Relaxed point defects in TaPaC2 (R-3m)

Each is one defect in a periodic cell, named by the atoms that it adds and removes. Nearby atoms may have rearranged, and its site needn't be the most stable one. Unless it was free, the lattice is the bulk crystal's, which may come from another functional.

One C vacancy (C31Pa16Ta16, net moment 0.8 μB), relaxed in r2SCAN:
63
Lattice="6.607 -3.8146 -5.6621 0 7.6292 -5.6621 6.607 3.8146 5.6621" pbc="T T T"
Pa 6.607 0.019 -8.485
Pa 3.32 5.712 -8.485
Pa 9.894 5.712 -8.485
C 6.607 -1.908 -6.911
C 4.956 0.95 -6.88
C 8.258 0.95 -6.88
C 3.301 3.817 -6.88
C 9.913 3.817 -6.88
C 1.651 6.676 -6.911
C 4.952 6.677 -6.88
C 8.262 6.677 -6.88
C 11.563 6.676 -6.911
Ta 3.332 1.924 -5.651
Ta 9.882 1.924 -5.651
Ta 6.607 7.596 -5.651
Ta 6.607 1.777 -5.609
Ta 4.842 4.834 -5.609
Ta 8.372 4.834 -5.609
C 6.607 -0.028 -4.423
C 4.971 2.87 -4.444
C 8.243 2.87 -4.444
C 3.279 5.736 -4.423
C 6.607 5.703 -4.444
C 9.935 5.736 -4.423
Pa 6.607 -1.928 -2.873
Pa 6.607 3.815 -2.875
Pa 1.634 6.686 -2.873
Pa 11.58 6.686 -2.873
Pa 4.954 0.945 -2.796
Pa 8.26 0.945 -2.796
Pa 1.655 0.956 -2.835
Pa 11.559 0.956 -2.835
Pa 3.296 3.818 -2.796
Pa 9.918 3.818 -2.796
Pa 4.948 6.68 -2.796
Pa 8.266 6.68 -2.796
Pa 6.607 9.532 -2.835
C 3.306 1.909 -1.226
C 6.607 1.904 -1.226
C 9.908 1.909 -1.226
C 4.953 4.77 -1.226
C 8.262 4.77 -1.226
C 6.607 7.626 -1.226
Ta 3.308 0.009 0.006
Ta 9.906 0.009 0.006
Ta 1.662 2.86 0.006
Ta 4.965 2.867 0.007
Ta 8.249 2.867 0.007
Ta 11.552 2.86 0.006
Ta 6.607 5.711 0.007
Ta 4.961 8.574 0.006
Ta 8.253 8.574 0.006
C 1.64 0.947 1.221
C 11.574 0.947 1.221
C 4.953 0.954 1.247
C 8.261 0.954 1.247
C 3.303 3.812 1.247
C 6.607 3.815 1.237
C 9.912 3.812 1.247
C 4.957 6.678 1.247
C 8.257 6.678 1.247
C 6.607 9.55 1.221
Ta 6.607 3.815 5.642
